Relaxed structures: amorphous Si52Al30Y18 oxynitride with 34% N

A learned potential made each cell by melting and quenching, and set its density. DFT then relaxed only the atoms.

A cell of the glass (Al10N16O32Si16Y6), relaxed in r2SCAN:
80
Lattice="9.9718 0 0 0 9.9718 0 0 0 9.9718" pbc="T T T"
O 3.635 6.005 0.245
Si 4.023 9.565 0.449
N 5.161 8.287 0.528
Si 1.019 8.8 0.838
Si 7.585 5.494 0.875
N 7.645 7.188 0.895
N 9.847 0.1 1.018
O 7.779 1.971 1.065
Si 1.989 3.839 1.147
O 5.969 5.142 1.215
Y 5.692 2.739 1.333
O 2.546 9.418 1.291
O 4.701 0.763 1.422
O 0.54 3.08 1.438
Al 4.811 6.66 1.414
O 3.283 3.001 1.673
Si 8.623 0.855 1.874
O 0.954 7.529 1.856
O 8.343 4.711 2.101
O 1.714 5.025 2.259
Al 7.462 8.042 2.596
Si 1.933 6.556 2.662
O 3.515 6.931 2.696
Al 9.533 3.585 2.858
Y 3.14 1.078 2.987
N 7.827 9.786 2.993
O 5.854 7.203 3.085
O 9.264 1.783 3.239
O 6.069 3.487 3.591
O 8.489 7.152 3.731
Y 7.103 5.444 3.906
O 1.44 6.638 4.204
Al 4.292 7.756 4.207
O 2.943 9.126 4.186
Si 8.851 0.443 4.276
O 9.322 4.474 4.401
O 5.131 1.229 4.471
Al 9.888 7.494 4.704
N 0.135 9.323 4.691
N 1.844 1.496 4.83
Si 5.353 2.804 4.873
O 3.838 3.356 4.98
Si 1.728 9.789 5.182
O 5.434 8.611 5.306
Al 6.18 0.195 5.469
N 7.867 1.082 5.494
O 3.748 6.674 5.538
Si 2.49 2.73 5.78
Al 2.158 5.885 5.814
O 1.745 4.179 5.957
Si 9.263 5.026 5.98
O 7.692 5.699 5.96
N 6.123 3.019 6.43
N 0.263 6.48 6.351
Si 7.834 2.414 6.57
N 2.028 9.172 6.782
N 8.933 3.671 6.956
O 5.834 0.232 7.237
N 3.028 1.988 7.241
Y 4.378 8.251 7.308
Al 1.155 7.612 7.684
Al 4.631 2.68 7.764
Y 6.672 5.089 7.755
O 2.572 6.383 7.803
Si 2.281 0.558 7.926
O 7.958 1.719 8.093
O 4.401 4.423 8.231
O 0.707 1.037 8.444
O 6.246 7.157 8.354
Si 6.669 0.788 8.531
Si 3.079 5.223 8.94
N 3.5 9.807 8.861
O 5.64 1.989 9.099
Y 9.786 3.108 9.084
N 0.599 8.314 9.228
Al 9.419 9.76 9.195
N 7.501 9.493 9.263
N 1.841 4.186 9.461
O 7.995 4.73 9.472
Si 6.674 8.049 9.717

A cell of the glass (Al9N16O31Si17Y5), relaxed in r2SCAN:
78
Lattice="9.8996 0 0 0 9.8996 0 0 0 9.8996" pbc="T T T"
Al 3.858 0.444 0.095
O 1.004 6.633 0.125
N 0.842 2.333 0.242
O 5.313 1.375 0.564
O 7.777 2.014 0.644
O 9.263 4.652 0.675
Si 6.803 0.76 0.819
Y 3.698 6.442 0.773
Si 1.051 0.756 0.934
Y 8.831 8.452 0.981
Al 9.17 2.927 1.116
O 4.758 4.404 1.349
Si 0.408 5.675 1.335
N 4.375 8.762 1.322
Si 6.266 5.137 1.41
N 6.054 6.778 1.439
N 2.646 0.771 1.465
N 1.825 5.271 2.142
N 7.051 9.524 2.086
Y 2.91 3.162 2.227
Si 5.818 8.282 2.159
O 0.102 0.479 2.256
O 9.397 6.631 2.43
O 2.132 8.029 2.433
Si 3.156 9.334 2.374
O 7.146 4.48 2.579
N 9.15 2.798 2.982
Si 2.089 6.571 3.265
O 3.654 6.315 3.522
Si 0.21 1.527 3.64
O 3.62 0.066 3.789
Si 7.987 3.723 3.768
O 5.638 8.184 3.825
N 1.796 2.076 3.903
O 4.205 2.777 4.17
Si 9.341 6.534 4.208
Si 3.207 1.472 4.596
N 1.069 6.821 4.571
Al 4.653 7.027 4.726
O 6.859 3.079 4.765
N 8.741 4.952 4.765
Y 7.443 9.477 4.795
N 9.471 0.648 4.914
N 8.134 7.449 4.938
O 5.624 5.592 5.146
Al 5.291 3.733 5.256
Al 7.292 5.959 5.604
O 3.632 7.981 5.892
O 3.566 1.025 6.094
Al 2.005 7.121 6.124
O 2.776 5.594 6.303
Si 9.589 1.144 6.529
Al 9.104 4.345 6.551
O 9.186 2.673 6.751
Al 4.097 9.447 6.808
O 4.511 3.733 6.864
O 5.879 9.335 6.909
O 8.312 0.164 7.056
O 7.398 5.069 7.136
Si 3.177 4.553 7.409
N 1.081 0.933 7.58
O 1.93 3.536 7.647
N 1.139 7.874 7.55
Si 6.905 0.349 7.844
O 6.363 1.828 7.871
N 9.812 5.31 7.857
Si 1.473 9.333 8.336
Si 0.267 6.767 8.499
O 3.249 9.349 8.47
Si 1.709 2.253 8.59
O 3.692 5.148 8.842
Al 8.123 5.411 8.764
Y 5.284 3.244 9
O 3.279 1.982 9.102
O 8.61 7.139 9.124
O 7.103 9.662 9.38
O 6.819 4.742 9.779
N 0.703 9.359 9.834

A cell of the glass (Al10N16O32Si16Y6), relaxed in r2SCAN:
80
Lattice="9.9718 0 0 0 9.9718 0 0 0 9.9718" pbc="T T T"
N 3.061 6.319 0.007
N 0.712 4.519 0.123
Al 8.771 4.743 0.145
O 3.097 3.186 0.247
Si 1.405 3.057 0.607
Si 6.678 1.35 0.778
Y 9.928 9.866 0.901
Al 4.753 3.845 1.045
O 3.952 8.361 1.206
O 8.197 1.698 1.3
O 6.44 9.74 1.296
O 5.498 2.259 1.486
O 8.319 4.542 1.929
O 0.991 8.081 1.957
N 0.763 2.545 2.128
Y 2.765 6.646 2.197
O 4.119 4.686 2.401
O 6.973 7.259 2.371
Al 8.817 2.884 2.451
Si 7.165 8.856 2.582
Y 4.388 9.812 2.606
N 8.791 9.223 2.653
Al 7.835 5.925 3.097
O 2.102 0.392 3.154
Si 9.909 8.112 3.218
Si 1.478 1.906 3.56
O 9.451 6.566 3.555
N 6.208 9.483 3.846
N 3.365 8.111 3.908
O 7.977 2.714 4.001
Al 3.687 4.186 4.019
O 2.815 2.633 4.111
N 2.514 5.552 4.439
Si 2.221 9.247 4.469
O 0.329 1.753 4.649
N 7.192 5.457 4.744
N 0.666 8.556 4.72
O 5.096 3.417 4.822
Al 6.816 3.708 4.995
Si 3.362 6.864 5.109
Al 8.687 1.743 5.39
Si 6.719 9.428 5.432
Y 0.584 6.137 5.602
O 4.794 6.364 5.582
N 2.879 0.077 5.75
N 8.239 0.069 5.881
Si 6.37 6.327 5.935
Y 4.212 1.735 6.026
O 6.753 7.914 6.148
Al 9.703 9.11 6.237
O 2.463 7.345 6.438
O 5.696 0.221 6.472
N 7.46 2.833 6.546
O 9.597 4.723 6.781
O 9.284 7.583 7.02
O 9.856 2.209 7.237
Al 2.605 8.959 7.176
Si 8.812 3.531 7.429
O 6.461 5.593 7.392
O 0.945 9.853 7.516
O 2.595 2.091 7.635
Si 1.131 1.472 7.935
O 5.036 3.092 7.854
O 2.37 4.773 7.943
Si 6.66 2.72 8.183
Y 6.689 9.216 8.307
Al 3.412 3.482 8.418
Si 9.195 7.336 8.662
O 3.347 8.907 8.71
N 8.027 3.546 8.912
O 0.757 6.885 8.89
Si 6.403 6.025 9.009
N 6.516 1.294 9.09
N 5.557 7.472 9.1
Si 1.76 5.634 9.202
O 8.859 8.859 9.241
N 8.097 6.283 9.384
O 0.995 1.683 9.593
Si 3.984 7.706 9.651
O 5.723 4.791 9.901

A cell of the glass (Al9N17O31Si17Y6), relaxed in r2SCAN:
80
Lattice="9.9987 0 0 0 9.9987 0 0 0 9.9987" pbc="T T T"
N 7.647 0.828 0.142
O 6.399 5.874 0.097
O 3.612 8.645 0.112
O 3.652 6.147 0.474
Si 2.622 7.407 0.623
N 7.228 8.38 0.665
Y 3.617 1.52 0.792
O 5.101 3.269 0.788
O 0.908 0.027 0.98
N 2.013 3.139 1.017
O 7.805 3.571 0.958
Si 6.947 6.852 1.33
Si 7.162 9.926 1.557
O 5.604 0.327 2.036
O 8.161 6.042 2.019
Y 4.534 4.884 2.127
N 2.152 7.806 2.229
O 5.635 6.98 2.281
Si 1.585 9.476 2.329
Si 8.306 4.439 2.351
O 2.995 0.284 2.546
Al 1.523 3.762 2.682
O 9.797 4.074 2.736
N 7.921 0.158 3.036
Y 4.529 8.627 3.211
O 2.701 5.069 3.272
N 7.099 4.003 3.457
N 0.599 9.24 3.709
O 4.398 2.65 3.81
Y 6.447 1.831 3.871
Al 1.337 7.48 3.912
N 1.696 2.66 4.161
Si 9.121 9.918 4.183
O 5.227 5.543 4.547
O 9.079 1.674 4.744
O 0.282 6.356 4.719
Al 3.478 5.503 4.844
Si 6.636 4.804 4.876
O 2.975 7.296 4.878
Si 3.227 2.68 4.971
O 5.88 8.414 5.007
Si 0.403 2.638 5.161
O 7.806 5.705 5.593
N 8.635 9.213 5.74
N 3.356 1.189 5.93
O 9.705 3.958 5.879
Si 9.442 5.633 5.904
O 6.35 3.511 5.974
N 3.315 4.083 5.951
Si 6.915 9.084 6.048
N 6.378 0.754 6.093
O 0.757 1.687 6.515
Al 3.095 8.038 6.559
N 1.599 9.032 6.683
Si 4.781 0.699 6.759
Si 2.019 0.653 6.925
Y 8.52 1.562 7.025
Al 9.917 8.408 6.968
O 4.349 9.189 7.283
N 9.858 6.517 7.36
O 3.635 6.6 7.434
Si 5.877 3.183 7.521
Al 3.352 4.801 7.61
O 6.938 8.6 7.725
O 4.92 1.891 7.905
O 5.085 4.438 8.241
O 9.44 9.594 8.398
N 7.258 3.075 8.512
N 1.802 4.557 8.484
O 2.151 0.933 8.562
Si 0.72 5.885 8.752
Y 5.017 7.491 8.948
Al 7.848 9.224 9.16
N 9.832 2.33 9.322
Al 0.615 0.651 9.424
O 1.375 7.188 9.547
Si 0.998 3.661 9.731
Si 8.212 2.406 9.829
Al 6.256 4.137 9.78
O 9.917 4.976 9.901

A cell of the glass (Al10N16O32Si16Y6), relaxed in r2SCAN:
80
Lattice="9.9718 0 0 0 9.9718 0 0 0 9.9718" pbc="T T T"
Si 4.179 7.612 0.032
O 1.339 2.8 0.437
O 8.829 3.126 0.447
N 6.69 4.951 0.374
O 3.784 6.025 0.423
N 7.896 9.858 0.406
N 8.337 7.154 0.474
O 1.809 0.343 0.551
Al 2.818 1.802 0.689
Y 5.725 0.843 1.087
Al 0.103 6.199 1.132
N 4.491 8.805 1.208
N 1.054 7.86 1.297
Y 9.694 1.135 1.375
Si 7.821 4.171 1.387
Si 7.896 8.439 1.433
O 8.942 5.141 2.136
O 1.532 5.279 2.11
Al 3.221 5.555 2.053
O 3.895 1.666 2.197
O 6.621 8.12 2.559
O 8.972 8.91 2.622
N 7.055 3.386 2.703
Si 4.887 8.183 2.707
Si 0.586 8.395 2.836
O 4.016 4.182 2.901
O 4.387 6.628 2.862
O 6.989 0.799 3.142
N 9.488 2.126 3.364
O 1.224 9.764 3.406
Si 3.756 2.663 3.485
Y 6.001 5.246 3.598
Si 7.796 2.153 3.686
O 2.198 2.451 3.848
O 0.414 7.073 3.783
Y 0.49 4.354 3.852
N 4.656 8.876 4.206
Al 0.926 1.287 4.285
O 4.854 2.493 4.702
Y 6.841 9.226 4.806
O 7.339 6.958 5.098
Al 9.249 7.044 5.122
N 7.546 2.091 5.47
O 1.88 4.329 5.578
Si 3.868 8.276 5.613
N 6.222 4.6 5.747
N 9.123 5.274 5.685
Si 6.047 2.92 5.817
O 3.715 6.66 5.754
O 0.658 1.782 5.946
O 9.526 8.57 5.882
Si 7.508 5.599 6.227
O 2.488 8.896 6.19
Al 2.545 5.643 6.544
O 5.25 8.667 6.548
Al 9.115 2.149 6.805
Al 1.874 3.038 6.888
Al 0.951 8.411 6.975
O 1.111 6.574 7.139
O 5.515 2.518 7.337
O 3.005 1.693 7.353
Al 9.729 5.375 7.559
N 0.172 3.477 7.826
O 3.037 4.455 7.765
O 7.47 8.924 7.789
N 7.859 5.883 7.889
Si 5.884 8.731 8.036
O 8.69 1.159 8.154
Si 4.388 1.596 8.154
O 5.183 0.164 8.592
N 0.286 8.97 8.675
Si 8.636 9.635 8.755
Y 4.798 4.441 9.003
N 5.637 7.349 9.031
O 2.855 8.173 9.177
Si 7.219 6.342 9.444
Si 0.223 3.625 9.528
O 0.265 5.261 9.575
N 4.303 2.304 9.698
Si 1.491 8.8 9.902

A cell of the glass (Al9N16O31Si17Y5), relaxed in r2SCAN:
78
Lattice="9.8996 0 0 0 9.8996 0 0 0 9.8996" pbc="T T T"
N 5.322 8.125 0.031
O 8.721 2.028 0.223
O 2.727 9.488 0.285
Si 5.766 6.555 0.396
Si 2.562 2.791 0.675
O 8.36 7.997 0.695
Al 4.308 9.367 0.955
N 5.46 0.999 1.099
O 1.874 4.271 1.105
O 0.339 6.393 1.511
Y 0.243 1.158 1.746
N 5.168 6.058 1.857
Si 9.345 7.702 1.938
O 2.587 1.808 2.038
Si 6.363 1.452 2.41
O 0.238 9.005 2.437
O 6.765 3.121 2.493
Al 0.919 4.945 2.512
O 3.931 9.13 2.638
O 7.801 0.767 2.67
O 9.491 3.722 2.816
Al 5.766 4.686 2.842
O 8.342 7.512 3.216
Al 3.478 0.795 3.462
Y 3.798 7.133 3.497
Si 8.049 3.616 3.594
O 5.305 1.36 3.733
N 7.303 5.115 3.835
N 1.845 5.772 3.8
O 4.45 4.397 3.929
O 0.538 1.263 4.059
Si 7.443 6.678 4.3
Y 8.832 9.66 4.423
O 5.947 7.469 4.51
O 2.794 2.428 4.559
O 2.911 9.635 4.835
N 7.88 2.562 4.963
Si 1.283 2.13 5.202
Si 3.92 3.532 5.192
Al 6.186 1.745 5.333
Si 2.043 5.759 5.441
O 6.774 9.893 5.561
O 0.413 3.416 5.66
O 3.153 6.979 5.727
N 7.987 7.418 5.772
Si 6.452 8.309 5.913
N 0.408 8.712 5.882
O 2.924 4.49 6.111
Si 1.877 9.498 6.066
N 5.064 2.876 6.198
Si 8.767 3.226 6.312
O 0.75 6.068 6.421
O 1.565 1.175 6.507
Si 9.586 7.356 6.554
O 8.121 4.621 6.835
N 5.382 8.107 7.166
Al 3.644 7.527 7.344
O 2.519 8.98 7.528
N 8.991 2.179 7.619
Y 4.937 4.295 8.048
N 9.215 7.094 8.248
Al 8.184 5.436 8.394
O 3.285 6.174 8.426
N 7.457 9.499 8.538
O 4.85 0.456 8.574
Si 5.817 9.002 8.563
Al 7.746 1.409 8.716
O 6.358 2.492 8.781
Al 1.781 0.2 8.922
Si 9.774 2.739 9.031
O 9.636 4.403 9.086
Si 8.754 8.539 9.097
N 6.541 5.61 9.162
Y 1.331 5.917 9.329
O 0.163 9.479 9.253
N 1.361 2.039 9.545
Si 5.107 1.78 9.551
N 3.961 3.006 9.665
